Relaxed structures: C2/m CuAl(001) on R-3m Bi2Te3(0001)

5 cells of CuAl(001) on 7 of Bi2Te3(0001), with [1-50] along [41-50]; the film is strained by −0.9% and −2.6% in the plane and +1.6% along its normal. The learned potential PET-MAD placed the film on the substrate, for up to three pairs of terminations. DFT then relaxed up to 6 Å on each side of the interface, with the rest of the substrate held and the rest of the film rigid, and the same atoms of each slab alone.

The strained slab of C2/m CuAl(001) alone (75 Al and 75 Cu atoms), relaxed in r2SCAN+rVV10:
150
Lattice="-2.1966 11.4138 0 -8.7864 -7.6092 0 0 0 28.8" pbc="T T F"
Al -7.325 -4.74 6.632
Cu -7.59 -2.304 6.635
Cu -1.878 -0.021 6.634
Al -4.249 0.587 6.631
Cu -10.225 0.739 6.634
Cu -4.514 3.022 6.634
Al -6.885 3.63 6.632
Al -1.174 5.913 6.632
Cu -7.15 6.066 6.634
Al -3.81 8.957 6.632
Al -5.239 -2.931 6.769
Al -7.874 0.112 6.769
Al -2.163 2.395 6.77
Al -10.51 3.156 6.769
Al -4.799 5.439 6.769
Cu -9.201 -3.698 7.798
Cu -3.49 -1.416 7.796
Cu -6.126 1.628 7.796
Cu -8.762 4.672 7.797
Cu -3.051 6.955 7.797
Cu -9.043 -6.227 7.852
Cu -5.968 -0.901 7.851
Cu -8.603 2.143 7.851
Cu -2.892 4.426 7.851
Cu -5.528 7.47 7.851
Al -7.521 -2.24 9.165
Al -1.809 0.042 9.165
Al -10.157 0.803 9.165
Al -4.445 3.086 9.165
Al -7.081 6.13 9.165
Al -7.678 -5.039 9.396
Al -4.603 0.287 9.396
Al -7.239 3.331 9.396
Al -1.528 5.614 9.396
Al -4.164 8.657 9.396
Al -4.759 -2.51 9.634
Al -7.395 0.534 9.634
Al -1.683 2.816 9.634
Al -10.03 3.577 9.634
Al -4.319 5.86 9.634
Cu -6.303 -3.844 10.902
Cu -8.817 -3.362 10.942
Cu -3.105 -1.08 10.942
Cu -8.939 -0.8 10.902
Cu -3.228 1.483 10.902
Cu -5.741 1.964 10.942
Cu -5.864 4.527 10.902
Cu -8.377 5.008 10.942
Cu -2.666 7.29 10.942
Cu -2.788 9.853 10.902
Cu -4.716 -2.474 12.239
Al -7.096 -1.87 12.224
Al -1.385 0.413 12.224
Cu -7.352 0.57 12.239
Al -9.732 1.174 12.224
Cu -1.641 2.853 12.239
Al -4.021 3.457 12.224
Cu -9.988 3.613 12.239
Cu -4.277 5.896 12.239
Al -6.656 6.5 12.224
Al -8.048 -5.357 12.258
Al -4.973 -0.031 12.258
Al -7.609 3.013 12.258
Al -1.897 5.296 12.258
Al -4.533 8.339 12.258
Cu -6.342 -3.873 13.53
Cu -8.978 -0.829 13.53
Cu -3.267 1.453 13.53
Cu -5.903 4.497 13.53
Cu -2.827 9.824 13.53
Cu -8.841 -3.39 13.597
Cu -3.13 -1.108 13.597
Cu -5.766 1.936 13.597
Cu -8.402 4.98 13.597
Cu -2.69 7.263 13.597
Al -4.687 -2.435 14.87
Al -7.323 0.609 14.87
Al -1.612 2.892 14.87
Al -9.959 3.653 14.87
Al -4.248 5.935 14.87
Al -7.472 -2.195 15.088
Al -1.761 0.087 15.088
Al -10.108 0.848 15.088
Al -4.397 3.131 15.088
Al -7.033 6.175 15.088
Al -7.617 -4.998 15.311
Al -4.542 0.329 15.311
Al -7.178 3.372 15.311
Al -1.467 5.655 15.311
Al -4.103 8.699 15.311
Cu -5.965 -3.562 16.65
Cu -6.101 -1.001 16.578
Cu -8.601 -0.518 16.65
Cu -0.39 1.282 16.578
Cu -2.89 1.765 16.65
Cu -8.737 2.043 16.578
Cu -3.026 4.326 16.578
Cu -5.526 4.808 16.65
Cu -5.662 7.369 16.578
Cu -2.451 10.135 16.65
Cu -7.586 -4.957 17.917
Al -4.251 -2.068 17.915
Cu -4.511 0.369 17.917
Al -6.887 0.976 17.915
Al -1.176 3.259 17.915
Cu -7.147 3.413 17.917
Al -9.523 4.02 17.915
Cu -1.436 5.696 17.917
Al -3.812 6.303 17.915
Cu -4.072 8.739 17.917
Al -7.84 -2.517 17.954
Al -2.129 -0.234 17.954
Al -4.765 2.809 17.954
Al -7.401 5.853 17.954
Al -1.69 8.136 17.954
Cu -5.985 -3.572 19.21
Cu -6.104 -1.012 19.216
Cu -8.621 -0.528 19.21
Cu -0.393 1.271 19.216
Cu -2.91 1.755 19.21
Cu -8.74 2.032 19.216
Cu -3.029 4.314 19.216
Cu -5.546 4.798 19.21
Cu -5.665 7.358 19.216
Cu -2.47 10.125 19.21
Al -7.509 -4.893 20.567
Al -4.434 0.433 20.567
Al -7.07 3.477 20.567
Al -1.359 5.76 20.567
Al -3.995 8.803 20.567
Al -4.736 -2.492 20.883
Al -7.431 -2.162 20.944
Al -1.72 0.121 20.944
Al -7.372 0.552 20.883
Al -10.067 0.882 20.944
Al -1.661 2.835 20.883
Al -4.356 3.165 20.944
Al -10.008 3.596 20.883
Al -4.297 5.878 20.883
Al -6.992 6.208 20.944
Cu -8.973 -3.499 22.126
Cu -3.262 -1.216 22.126
Cu -5.897 1.827 22.126
Cu -8.533 4.871 22.126
Cu -2.822 7.154 22.126
Cu -8.863 -6.067 22.166
Cu -5.788 -0.741 22.166
Cu -8.424 2.303 22.166
Cu -2.713 4.586 22.166
Cu -5.349 7.629 22.166
